Relaxed structures: amorphous SiO2/HfO2 with an oxide layer of 75% Tc and 25% In

Each slab has the added oxide between SiO2 below and HfO2 above. Learned potentials melted, quenched and relaxed it. DFT then relaxed only its middle, for up to 12 steps.

A slab (Hf24In2O120Si24Tc6), relaxed in r2SCAN:
176
Lattice="10.5 0 0 0 10.5 0 0 0 31" pbc="T T F"
O 4.412 6.795 5.017
O 7.144 5.593 5.118
O 6.762 8.245 5.157
O 9.366 8.758 5.165
O 1.712 7.989 5.347
O 7.743 0.365 5.351
Si 6.051 6.814 5.532
O 9.973 4.476 5.6
O 1.966 5.513 5.553
Si 2.872 6.86 5.738
Si 7.913 9.271 5.746
O 7.751 3.126 5.896
Si 8.308 4.665 5.922
O 5.55 1.588 6.027
Si 0.274 8.526 5.985
Si 7.18 1.645 6.226
Si 0.908 4.649 6.459
O 0.64 10.018 6.476
O 3.124 0.401 6.578
O 1.903 3.441 6.982
Si 4.538 0.977 7.145
O 5.881 6.712 7.144
O 10.245 7.582 7.185
O 8.402 5.485 7.319
O 3.268 7.054 7.315
Si 1.796 0.036 7.447
O 7.734 9.245 7.394
O 4.245 4.676 7.52
O 7.498 1.3 7.804
O 0.429 5.288 7.891
Si 4.544 6.226 7.902
Si 3.195 3.532 7.994
Si 9.655 6.299 7.97
O 5.365 10.351 7.995
O 4.045 2.17 8.103
O 1.057 1.199 8.342
Si 6.973 10.341 8.353
O 2.264 9.379 8.493
O 2.631 3.969 9.421
O 4.735 6.249 9.461
O 9.233 6.625 9.525
Si 0.629 1.012 9.941
O 7.151 10.417 9.913
Si 2.844 9.721 10.011
O 9.601 0.589 10.123
O 3.757 0.549 10.237
O 6.446 7.986 10.413
O 7.077 5.477 10.638
Si 5.797 6.48 10.615
O 0.99 2.357 10.732
O 1.406 10.227 10.744
O 3.571 8.526 10.778
Si 2.18 3.481 10.869
Si 8.223 0.515 10.964
Si 8.542 6.167 10.958
O 3.45 2.823 11.602
Si 4.047 1.321 11.676
O 8.025 1.94 11.657
O 1.625 4.745 11.663
O 9.538 5.173 11.735
Si 7.078 8.551 11.842
O 5.643 1.466 11.884
O 4.848 6.526 11.941
O 8.19 7.353 12.051
O 8.037 9.853 12.094
Si 4.243 8.024 12.224
Si 0.379 5.052 12.645
O 5.662 8.797 12.662
O 3.346 0.523 12.866
In 1.698 9.96 13.14
Tc 6.842 2.194 13.195
O 2.968 8.162 13.194
O 6.126 3.688 13.335
O 0.712 6.434 13.419
O 0.223 3.772 13.624
O 0.289 1.082 14.127
O 8.472 2.491 14.06
O 6.219 1.204 14.385
Si 10.076 2.544 14.442
O 3.223 5.804 14.382
O 0.712 8.834 14.523
Tc 2.021 6.875 14.799
O 7.208 7.153 15.381
O 2.781 8.042 15.78
In 0.121 10.27 15.823
O 10.127 2.795 16.026
O 4.868 3.456 15.953
O 1.172 5.98 16.05
O 8.599 9.487 16.098
Tc 8.161 7.86 16.555
O 4.626 6.359 16.742
O 9.597 6.961 16.836
O 0.373 0.664 17.541
O 5.821 1.444 17.499
Tc 5.418 3.078 17.481
O 6.832 4.045 17.861
Hf 0.057 2.567 17.968
O 1.538 3.981 18.091
Hf 0.517 5.775 18.137
Tc 3.942 7.135 18.067
O 2.179 7.16 18.095
O 7.359 7.843 18.075
O 4.54 8.696 18.24
O 9.468 4.371 18.315
O 3.007 0.832 18.473
O 4.152 3.44 18.65
O 4.424 6.144 19.421
O 9.192 2.114 19.589
O 9.774 6.668 19.577
Hf 8.029 4.087 19.727
O 1.313 9.816 19.846
O 1.25 2.212 19.867
Tc 2.532 0.566 20.046
O 6.724 2.44 20.043
O 1.518 5.616 19.979
O 9.183 9.528 19.987
Hf 2.58 3.893 20.072
O 7.088 5.884 20.076
O 6.7 9.42 20.091
Hf 8.076 7.761 20.239
Hf 7.894 0.625 20.396
O 3.781 10.077 20.734
O 3.51 2.037 20.876
O 9.439 4.234 21.224
O 4.201 4.355 21.279
Hf 5.442 5.957 21.408
Hf 0.186 6.082 21.434
Hf 10.466 2.421 21.509
Hf 0.072 9.379 21.522
Hf 5.386 2.626 21.553
O 4.295 7.568 21.578
Hf 5.381 9.172 21.585
O 9.34 7.676 21.811
O 1.355 0.677 21.928
O 6.401 0.716 21.942
O 9.23 0.767 21.862
O 1.429 3.991 21.913
O 1.324 7.753 21.934
O 6.632 4.175 22.007
O 6.782 7.652 21.961
O 0.235 2.43 23.602
O 5.481 2.431 23.626
O 0.233 5.928 23.602
O 5.48 5.93 23.625
O 0.233 9.429 23.602
O 5.48 9.43 23.626
O 2.763 2.423 23.811
O 8.008 2.432 23.809
O 2.762 5.925 23.808
O 8.007 5.93 23.81
O 2.763 9.425 23.811
O 8.005 9.431 23.812
Hf 1.648 0.674 24.09
Hf 6.892 0.681 24.107
Hf 1.648 4.174 24.087
Hf 6.892 4.18 24.108
Hf 1.647 7.675 24.087
Hf 6.892 7.679 24.107
Hf 4.228 2.424 25.209
Hf 9.485 2.429 25.19
Hf 4.227 5.924 25.207
Hf 9.485 5.928 25.189
Hf 4.228 9.424 25.209
Hf 9.484 9.429 25.189
O 0.275 0.679 25.557
O 3.08 0.674 25.63
O 5.523 0.678 25.581
O 8.337 0.682 25.625
O 0.278 4.176 25.558
O 3.08 4.174 25.625
O 5.523 4.178 25.583
O 8.338 4.181 25.626
O 0.277 7.68 25.556
O 3.08 7.674 25.625
O 5.523 7.676 25.582
O 8.338 7.679 25.624

A slab (Hf24In2O120Si24Tc6), relaxed in r2SCAN:
176
Lattice="10.5 0 0 0 10.5 0 0 0 32" pbc="T T F"
O 4.008 6.889 5.452
O 0.987 2.714 5.59
O 1.86 5.415 5.578
O 1.375 8.033 5.636
O 0.278 0.039 5.783
O 5.607 4.732 5.822
O 6.736 7.254 5.837
Si 2.464 6.873 6.049
O 9.162 8.438 5.99
Si 5.41 6.345 6.146
O 5.872 1.86 6.173
Si 0.933 4.253 6.212
O 9.908 4.815 6.317
Si 0.179 8.973 6.289
Si 1.073 1.298 6.442
O 6.916 9.828 6.436
Si 6.163 3.413 6.64
Si 7.649 8.38 6.628
O 2.594 0.757 6.663
O 7.766 3.491 6.658
Si 6.219 0.589 7.17
Si 8.824 4.387 7.458
O 1.383 4.031 7.741
O 5.21 6.527 7.745
O 2.664 7.051 7.669
O 4.829 0.07 7.866
O 0.377 8.959 7.888
O 0.527 1.597 7.972
Si 3.307 0.58 8.118
O 5.564 3.476 8.14
O 8.032 5.595 8.138
O 7.77 8.082 8.238
O 7.292 1.156 8.282
Si 3.836 6.4 8.596
O 3.392 2.081 8.74
Si 0.557 3.048 8.72
O 9.531 3.603 8.698
O 3.46 4.846 8.719
Si 4.21 3.451 9.004
O 2.446 10.055 9.08
Si 7.973 6.794 9.213
Si 1.087 9.15 9.317
Si 7.455 1.082 9.877
O 4.168 7.078 10.028
O 1.356 7.675 9.99
O 9.347 6.851 10.081
O 1.25 3.17 10.161
O 6.895 10.088 10.233
O 6.763 6.527 10.261
O 10.47 9.787 10.334
O 8.924 1.472 10.523
O 4.479 3.529 10.558
O 6.481 2.077 10.703
Si 0.231 6.959 10.943
Si 5.396 6.855 11.082
O 0.698 5.484 11.438
Si 1.166 3.923 11.603
Si 9.82 9.476 11.819
Si 6.706 9.553 11.757
O 5.712 8.262 11.871
Si 4.312 4.074 12.037
Si 9.383 1.818 12.086
O 4.924 5.611 12.059
O 8.242 9.146 12.108
O 0.006 8.023 12.186
Si 6.428 1.946 12.326
O 10.482 3.019 12.311
O 2.666 3.947 12.314
O 6.15 0.338 12.634
O 10.04 0.401 12.615
O 7.975 2.223 12.844
O 5.294 3.008 12.867
O 3.901 4.859 14.785
O 1.228 4.321 15.137
O 3.093 2.362 15.613
O 0.306 8.146 15.567
Tc 2.775 4.009 15.711
O 6.105 6.817 16.642
O 6.15 9.738 16.6
O 8.727 2.919 16.834
O 0.126 1.069 17.131
Tc 0.13 7.798 17.188
O 2.894 4.569 17.447
O 0.342 6.155 17.413
O 5.204 1.642 17.526
O 8.058 5.411 17.827
O 9.014 8.224 17.75
Tc 5.415 0.024 17.872
Tc 9.342 1.806 17.917
O 7.97 0.678 18.111
Tc 6.574 6.124 18.083
O 1.355 8.635 18.154
O 3.851 9.781 18.165
O 2.494 1.509 18.494
O 5.492 4.852 18.61
O 4.082 7.021 18.753
O 9.899 2.809 19.289
Hf 3.377 5.198 19.268
O 6.807 7.356 19.392
In 8.229 9.281 19.423
Hf 2.936 8.37 19.511
O 6.172 10.201 19.476
O 9.926 10.461 19.567
O 1.902 3.723 19.917
Tc 2.842 2.065 20.014
O 4.278 3.222 20.02
O 1.96 6.632 20.052
O 3.935 0.818 20.646
O 4.403 8.554 21.088
O 1.506 1.605 21.196
O 9.693 5.201 21.199
O 6.907 5.251 21.244
O 4.333 5.486 21.202
O 9.621 8.516 21.192
Hf 0.152 3.412 21.268
O 7.022 8.846 21.33
O 1.91 9.267 21.314
Hf 0.182 10.451 21.335
O 6.434 1.83 21.463
In 0.461 6.87 21.531
Hf 5.909 7.03 21.493
O 9.474 1.698 21.556
Hf 5.66 3.708 21.644
Hf 5.723 10.455 21.657
O 1.615 4.283 22.364
Hf 8.397 5.256 22.831
Hf 3.241 8.65 22.844
Hf 3.125 5.29 22.925
O 2.012 7.032 22.924
Hf 8.422 8.711 22.903
Hf 8.105 1.865 22.951
O 7.213 7.001 23.019
O 7.253 0.01 23.088
O 7.132 3.62 23.119
O 9.663 3.528 23.244
O 4.477 3.714 23.206
O 4.575 7.079 23.241
O 4.493 10.249 23.218
O 9.906 10.225 23.241
O 9.71 6.951 23.323
O 3.342 1.728 24.97
O 8.592 1.731 24.958
O 3.342 5.227 24.97
O 8.596 5.233 24.955
O 3.338 8.735 24.97
O 8.592 8.742 24.956
O 0.624 1.732 25.161
O 5.87 1.729 25.164
O 0.624 5.23 25.157
O 5.87 5.233 25.156
O 0.621 8.734 25.163
O 5.868 8.732 25.157
Hf 4.756 3.48 25.45
Hf 10.009 3.48 25.441
Hf 10.011 6.982 25.439
Hf 10.007 10.484 25.443
Hf 4.755 6.981 25.45
Hf 4.753 10.481 25.453
Hf 7.347 1.73 26.546
Hf 7.346 5.233 26.54
Hf 7.345 8.733 26.542
Hf 2.093 1.729 26.556
Hf 2.092 5.227 26.554
Hf 2.091 8.731 26.556
O 3.39 3.477 26.926
O 8.64 3.483 26.911
O 3.39 6.98 26.926
O 8.643 6.985 26.908
O 3.389 10.48 26.931
O 8.641 10.484 26.919
O 0.945 3.482 26.977
O 6.201 3.485 26.971
O 0.948 6.979 26.971
O 6.202 6.983 26.97
O 0.946 10.482 26.977
O 6.2 10.479 26.975

A slab (Hf24In2O120Si24Tc6), relaxed in r2SCAN:
176
Lattice="10.5 0 0 0 10.5 0 0 0 32" pbc="T T F"
O 7.545 0.778 5.418
O 10.329 0.141 5.534
O 1.851 8.677 5.646
O 4.796 1.503 5.762
O 2.276 0.732 5.912
O 6.737 3.185 5.93
O 2.401 5.958 5.864
Si 8.825 0.057 6.146
O 4.416 7.71 6.147
O 8.548 8.969 6.141
Si 6.364 1.635 6.175
Si 1.202 10.078 6.239
O 6.147 5.694 6.342
Si 2.773 7.508 6.299
O 2.776 3.269 6.422
Si 3.366 1.736 6.529
Si 2.027 4.667 6.832
O 0.393 4.509 6.878
Si 6.69 4.343 7.042
O 9.346 6.672 7.083
Si 5.548 6.995 7.103
Si 8.456 7.984 7.407
O 8.212 4.478 7.585
O 6.854 7.806 7.615
O 8.913 0.657 7.679
Si 9.656 5.201 7.694
O 6.475 1.238 7.757
O 0.888 9.844 7.83
O 2.497 7.604 7.899
O 3.584 1.217 8.044
O 5.593 3.934 8.185
O 2.55 5.073 8.32
O 4.798 6.534 8.464
Si 7.773 1.135 8.741
O 9.142 8.653 8.712
Si 3.217 6.475 8.81
Si 0.05 9.358 9.132
O 10.115 5.268 9.241
O 8.239 2.535 9.417
Si 3.931 1.054 9.59
Si 5.3 3.683 9.763
O 7.42 0.202 10.016
O 5.134 2.077 9.988
O 0.839 8.269 10.051
O 10.281 0.082 10.18
O 4.379 10.087 10.159
O 3.069 6.819 10.342
O 2.562 1.429 10.383
O 3.929 4.242 10.398
O 6.605 4.307 10.513
Si 7.855 3.31 10.805
Si 10.36 5.032 10.819
O 1.357 4.486 11.123
O 9.187 4.037 11.351
Si 7.317 0.621 11.601
O 10.196 6.445 11.591
Si 0.56 7.806 11.592
Si 2.886 4.274 11.657
Si 10.207 0.028 11.816
O 7.199 2.229 11.815
Si 4.592 9.804 11.768
Si 3.303 7.059 11.913
Si 2.428 1.379 12.003
O 4.427 8.216 12.126
O 6.082 10.276 12.204
O 8.734 0.384 12.332
O 10.317 9.007 12.343
O 0.9 0.981 12.392
O 3.469 0.229 12.528
O 2.853 2.877 12.5
O 3.444 5.553 12.529
O 1.91 7.642 12.456
O 6.144 1.429 14.751
O 4.982 3.948 14.771
O 9.775 1.382 14.924
O 7.714 3.688 14.974
Tc 6.228 2.998 15.378
O 5.836 9.248 15.943
O 8.424 10.061 16.381
Tc 9.933 1.328 16.58
O 3.405 1.825 16.589
O 0.641 2.494 17.036
O 1.229 5.583 17.069
Tc 7.023 9.4 17.107
O 6.175 2.934 17.206
O 0.387 10.491 17.229
O 8.543 1.909 17.449
O 3.067 2.974 17.466
O 7.453 7.842 17.766
O 2.666 9.463 17.844
Hf 2.124 1.137 18.005
O 4.792 7.783 18.013
O 9.501 4.309 18.138
O 6.458 10.386 18.422
Tc 0.434 5.242 18.499
In 4.711 3.049 18.779
Hf 7.726 3.409 18.836
O 6.45 4.925 18.774
Tc 3.409 8.291 18.864
O 10.347 6.667 19.151
O 2.363 6.946 19.203
O 3.694 1.151 19.291
In 6.438 6.878 19.428
O 6.404 2.194 19.717
O 1.511 4.404 19.669
O 1.224 1.034 19.879
O 9.075 2.155 20.173
O 3.704 9.252 20.273
O 4.19 4.096 20.541
O 4.614 6.884 20.523
O 6.112 8.88 20.623
Hf 6.435 0.379 20.685
O 8.123 4.277 20.744
O 8.025 7.024 20.721
O 8.347 10.111 20.659
Hf 10.158 0.352 21.05
Hf 3.009 5.752 20.966
O 1 9.251 21.051
Hf 2.897 0.613 21.162
O 4.829 1.323 21.634
O 1.074 5.806 21.699
Tc 8.617 2.801 21.896
O 2.524 2.311 22.092
Hf 7.943 5.71 22.223
Hf 7.996 8.639 22.178
O 7.305 1.801 22.296
O 10.388 2.049 22.259
Hf 4.649 3.219 22.307
O 2.95 7.31 22.333
Hf 4.799 8.306 22.253
Hf 1.116 3.746 22.356
Hf 0.89 7.809 22.426
O 6.243 4.478 22.743
O 6.495 7.196 22.737
O 9.471 7.162 22.673
O 3.181 9.884 22.736
O 9.645 4.394 22.751
O 3.034 4.593 22.767
O 9.74 9.805 22.787
O 6.372 9.873 22.757
O 1.103 3.334 24.419
O 4.604 3.333 24.417
O 8.107 3.335 24.415
O 1.096 8.585 24.412
O 4.605 8.584 24.412
O 8.115 8.585 24.412
O 1.103 0.612 24.606
O 4.605 0.609 24.608
O 8.106 0.612 24.603
O 1.102 5.86 24.608
O 4.603 5.858 24.609
O 8.104 5.861 24.604
Hf 2.851 4.744 24.902
Hf 6.354 4.745 24.899
Hf 9.852 4.743 24.899
Hf 2.852 9.998 24.895
Hf 6.357 9.996 24.893
Hf 9.854 9.993 24.897
Hf 1.103 2.078 26.001
Hf 4.605 2.08 25.998
Hf 8.106 2.079 25.997
Hf 1.101 7.332 25.996
Hf 4.604 7.331 25.995
Hf 8.106 7.331 25.995
O 2.854 0.932 26.423
O 6.355 0.931 26.422
O 9.854 0.928 26.424
O 2.854 3.374 26.375
O 6.356 3.373 26.37
O 9.85 3.371 26.373
O 2.852 6.185 26.424
O 6.354 6.183 26.422
O 9.851 6.179 26.424
O 2.85 8.624 26.363
O 6.357 8.624 26.363
O 9.855 8.623 26.375

A slab (Hf24In2O120Si24Tc6), relaxed in r2SCAN:
176
Lattice="10.5 0 0 0 10.5 0 0 0 32" pbc="T T F"
O 3.939 5.173 5.484
O 6.318 6.711 5.461
O 8.316 8.392 5.64
O 1.421 1.264 5.715
O 9.181 1.003 5.781
O 1.202 4.577 5.779
O 3.978 0.631 5.916
O 5.67 9.144 5.948
O 0.269 9.429 5.916
O 8.992 4.563 5.978
O 10.44 6.802 5.987
O 6.534 1.057 6.14
Si 5.37 5.598 6.153
Si 6.825 8.054 6.222
Si 0.126 0.5 6.299
O 6.305 4.277 6.309
Si 9.786 8.22 6.346
Si 2.709 4.539 6.372
Si 10.389 5.257 6.46
Si 5.329 0.082 6.59
Si 2.78 1.459 6.584
O 3.137 3.019 6.669
Si 7.97 1.132 6.863
Si 7.769 4.099 6.968
O 8.038 2.604 7.498
O 4.993 6.322 7.553
O 2.613 5.385 7.756
O 0.086 0.824 7.911
O 7.034 8.044 7.851
O 9.595 8.329 7.961
O 8.042 10.459 7.974
O 2.591 0.856 8.085
O 10.423 5.112 8.095
O 5.168 0.045 8.213
O 7.86 4.992 8.317
Si 8.206 8.943 8.54
Si 3.793 6.082 8.597
Si 1.27 0.757 9.012
Si 9.235 4.966 9.187
O 3.303 7.439 9.321
O 4.389 5.073 9.704
Si 5.101 0.278 9.805
O 1.142 9.857 9.811
O 1.321 1.92 10.135
O 9.409 3.62 10.083
O 8.154 8.875 10.13
O 6.608 0.568 10.335
O 4.32 1.642 10.298
O 9.114 6.172 10.264
O 4.489 9.441 10.544
Si 3.656 8.053 10.791
Si 5.074 5.385 11.132
O 6.668 5.589 11.097
Si 1.092 9.479 11.393
Si 8.158 5.981 11.578
O 4.439 6.845 11.597
O 2.3 8.413 11.623
Si 9.271 3.306 11.679
Si 8.538 8.855 11.7
Si 7.054 0.971 11.842
Si 1.446 1.887 11.767
Si 4.436 2.393 11.765
O 10.149 8.918 11.834
O 8.172 2.135 11.877
O 4.816 3.977 11.91
O 1.3 0.342 12.244
O 2.902 2.35 12.325
O 0.207 2.812 12.275
O 8.111 7.413 12.336
O 8.777 4.7 12.393
O 7.751 10.097 12.428
O 5.656 1.552 12.521
O 1.407 4.464 14.655
O 6.517 10.326 15.267
O 0.425 6.795 15.644
O 10.307 1.909 15.774
O 3.073 6.222 15.814
Tc 1.454 5.526 15.931
O 5.715 2.442 16.044
O 7.935 5.338 16.175
O 7.55 8.023 16.323
O 5.027 8.205 16.253
Tc 5.912 9.601 16.637
O 3.202 2.339 16.736
O 0.02 4.436 16.789
Tc 9.94 2.769 17.142
O 8.297 3.109 17.142
O 4.555 0.193 17.18
Tc 7.622 6.581 17.265
Tc 4.743 2.446 17.41
O 2.054 5.409 17.832
In 3.853 6.513 17.81
O 4.754 4.155 18.008
O 6.948 9.834 18.043
O 6.036 6.314 18.126
O 8.893 6.715 18.33
O 9.363 1.269 18.367
O 0.882 2.681 18.446
O 6.073 1.821 18.619
O 3.919 8.246 18.762
O 1.599 10.139 18.853
Hf 3.506 10.095 18.986
O 3.54 1.77 19.197
Hf 7.656 0.894 19.491
In 1.795 4.328 19.6
O 7.663 4.65 19.649
Hf 0.468 0.973 19.717
Hf 5.75 4.733 19.777
O 3.661 5.548 20.01
O 0.147 8.09 20.132
O 0.13 5.44 20.439
O 9.414 10.46 20.498
O 10.29 2.8 20.719
O 6.922 10.102 20.834
O 4.166 10.278 20.878
O 7.777 2.316 20.954
O 5.238 3.159 20.976
Hf 8.909 4.218 21.132
Hf 3.585 1.853 21.174
O 5.798 6.271 21.171
O 1.69 1.075 21.412
Tc 0.072 7.076 21.431
O 2.347 3.542 21.515
O 8.802 6.367 21.681
O 1.754 6.821 21.938
Hf 3.823 6.256 21.981
Hf 5.61 9.815 22.35
Hf 8.663 10.081 22.311
Hf 0.713 2.619 22.514
Hf 6.459 2.596 22.546
O 7.368 4.416 22.6
Hf 7.015 6.48 22.736
O 10.019 8.287 22.7
O 7.318 8.456 22.734
O 4.608 7.983 22.842
O 4.704 1.237 22.863
O 10.036 4.246 22.904
O 7.179 0.751 22.997
O 9.89 1.075 22.981
O 4.455 4.784 22.999
O 0.676 2.808 24.581
O 5.926 2.809 24.583
O 0.676 6.318 24.578
O 5.926 6.314 24.582
O 0.678 9.816 24.58
O 5.927 9.815 24.582
O 3.399 2.819 24.776
O 8.648 2.819 24.776
O 3.399 6.318 24.777
O 8.648 6.318 24.775
O 3.399 9.817 24.775
O 8.65 9.817 24.776
Hf 4.515 1.068 25.065
Hf 9.765 1.068 25.064
Hf 4.513 4.569 25.069
Hf 9.762 4.57 25.065
Hf 4.514 8.069 25.066
Hf 9.764 8.068 25.063
Hf 1.928 2.815 26.165
Hf 7.179 2.815 26.167
Hf 1.928 6.317 26.165
Hf 7.179 6.317 26.167
Hf 1.928 9.816 26.165
Hf 7.18 9.816 26.166
O 0.635 1.068 26.537
O 5.886 1.068 26.538
O 0.636 4.569 26.535
O 5.886 4.567 26.54
O 0.635 8.069 26.537
O 5.886 8.071 26.538
O 3.076 1.067 26.589
O 8.327 1.067 26.589
O 3.076 4.567 26.593
O 8.327 4.569 26.592
O 3.076 8.067 26.59
O 8.328 8.066 26.591

A slab (Hf24In2O120Si24Tc6), relaxed in r2SCAN:
176
Lattice="10.5 0 0 0 10.5 0 0 0 32" pbc="T T F"
O 1.486 5.811 5.334
O 1.448 0.438 5.628
O 2.027 2.975 5.59
O 0.643 8.482 5.691
O 9.312 0.175 6.009
O 3.98 1.221 6.005
Si 1.259 4.335 6.048
O 10.128 4.132 6.087
O 6.756 0.891 6.171
Si 1.515 7.2 6.243
Si 2.407 1.551 6.324
O 5.111 9.277 6.252
Si 0.287 9.986 6.25
O 3.102 7.544 6.457
Si 5.26 0.381 6.576
Si 8.188 0.898 6.983
Si 4.492 8.036 7.135
O 8.543 2.497 7.31
Si 9.067 4.085 7.343
O 7.865 5.227 7.264
O 5.612 6.841 7.331
O 1.867 4.511 7.551
O 0.76 6.857 7.649
O 0.387 9.993 7.873
O 2.063 1.444 7.954
Si 6.961 6.324 8.129
O 5.217 0.581 8.177
O 8.077 10.421 8.328
Si 0.943 5.465 8.471
O 10.018 4.666 8.594
O 7.754 7.709 8.562
O 4.125 8.691 8.592
Si 0.948 0.635 8.874
Si 7.747 9.156 9.304
Si 4.861 9.972 9.285
O 10.271 1.634 9.391
O 6.627 5.487 9.504
O 1.859 5.825 9.744
O 8.132 3.277 9.891
O 6.267 9.434 9.915
O 1.568 10.389 10.144
O 4.083 0.16 10.518
Si 9.401 2.411 10.549
O 8.787 8.976 10.541
Si 7.16 4.385 10.567
Si 2.653 0.367 11.232
O 5.865 3.68 11.282
Si 1.538 5.953 11.308
O 10.422 6.052 11.273
O 8.554 1.258 11.384
O 10.281 3.265 11.536
O 2.357 1.914 11.602
O 7.958 5.028 11.825
O 2.281 4.699 12.008
O 2.026 7.327 12.033
Si 8.982 8.777 12.137
Si 9.254 5.821 12.34
O 6.111 1.349 12.534
O 0.026 9.093 12.519
O 2.524 9.898 12.52
Si 7.661 0.836 12.625
Si 5.546 2.886 12.644
Si 2.453 3.199 12.586
O 8.664 7.294 12.707
Si 1.547 8.646 12.859
O 7.916 9.773 12.887
O 4.019 3.053 13.094
O 9.955 5.144 13.633
O 1.42 3.132 13.842
O 6.43 3.486 13.929
O 5.815 6.482 13.881
O 8.147 1.604 14.027
Si 0.356 4.142 14.519
O 1.67 8.345 14.457
Tc 7.864 3.105 15.034
O 9.675 3.219 15.278
O 7.817 4.997 15.398
Tc 6.612 6.39 15.352
O 4.073 8.696 15.414
O 1.07 4.969 15.671
O 7.453 7.821 15.661
O 2.155 0.101 15.877
Tc 2.541 8.984 16.032
O 7.214 2.537 16.434
O 5.504 6.123 16.594
O 7.496 10.465 16.599
O 1.197 7.816 16.832
Hf 1.438 5.865 17.376
O 3.128 5.082 17.756
O 3.124 8.982 17.81
Tc 7.474 9.444 17.931
O 6.021 8.531 18.02
O 8.981 8.488 18.019
O 10.02 5.447 18.082
O 0.922 0.042 18.836
O 1.132 2.833 18.861
In 0.351 8.492 18.942
O 8.461 3.505 19.105
O 1.573 6.831 19.279
O 7.471 10.425 19.322
In 4.157 4.863 19.442
O 7.793 6.279 19.388
Hf 4.119 8.353 19.447
Tc 9.003 5.049 19.473
Tc 0.953 1.475 19.838
O 5.588 3.546 19.835
O 5.114 6.692 19.908
O 5.032 9.844 20.128
O 9.973 1.586 20.648
O 10.289 5.153 20.712
O 2.269 1.396 20.98
O 10.488 8.187 20.975
O 2.74 5.065 21.085
O 2.839 8.247 21.079
O 7.781 8.443 21.234
O 7.878 4.804 21.304
Hf 1.379 6.684 21.394
Hf 6.646 6.663 21.45
O 7.3 1.427 21.515
Hf 6.392 3.278 21.587
Hf 6.451 10.025 21.582
O 5.469 5.196 22.263
O 5.48 8.084 22.287
O 4.651 2.823 22.456
Hf 9.212 8.453 22.714
O 10.019 10.27 22.745
O 4.755 10.492 22.677
O 10.07 3.095 22.815
Hf 3.289 1.384 22.896
Hf 8.942 1.421 22.86
Hf 3.628 4.699 22.852
Hf 9.179 4.842 22.924
O 10.392 6.559 22.893
Hf 3.682 8.641 22.893
O 7.764 6.647 23.234
O 2.659 6.672 23.198
O 7.571 10.073 23.341
O 2.361 3.164 23.38
O 7.582 3.258 23.378
O 2.342 10.128 23.364
O 3.572 1.405 24.975
O 8.819 1.415 24.963
O 3.576 4.908 24.973
O 8.821 4.912 24.966
O 3.576 8.4 24.978
O 8.823 8.409 24.967
O 1.045 1.4 25.159
O 6.292 1.415 25.167
O 1.046 4.9 25.161
O 6.294 4.917 25.172
O 1.05 8.399 25.166
O 6.294 8.412 25.17
Hf 7.407 10.164 25.45
Hf 2.162 3.152 25.452
Hf 7.407 3.164 25.451
Hf 2.164 6.648 25.456
Hf 7.409 6.664 25.456
Hf 2.162 10.151 25.457
Hf 10.072 1.403 26.547
Hf 4.824 1.41 26.56
Hf 4.823 4.91 26.562
Hf 10.073 4.9 26.55
Hf 4.825 8.408 26.565
Hf 10.074 8.401 26.551
O 3.529 3.16 26.929
O 8.78 3.16 26.923
O 3.526 6.652 26.938
O 8.778 6.658 26.929
O 3.526 10.157 26.936
O 8.776 10.164 26.921
O 0.721 3.149 26.974
O 5.972 3.161 26.982
O 0.718 6.647 26.975
O 5.971 6.664 26.988
O 0.717 10.15 26.974
O 5.969 10.161 26.98
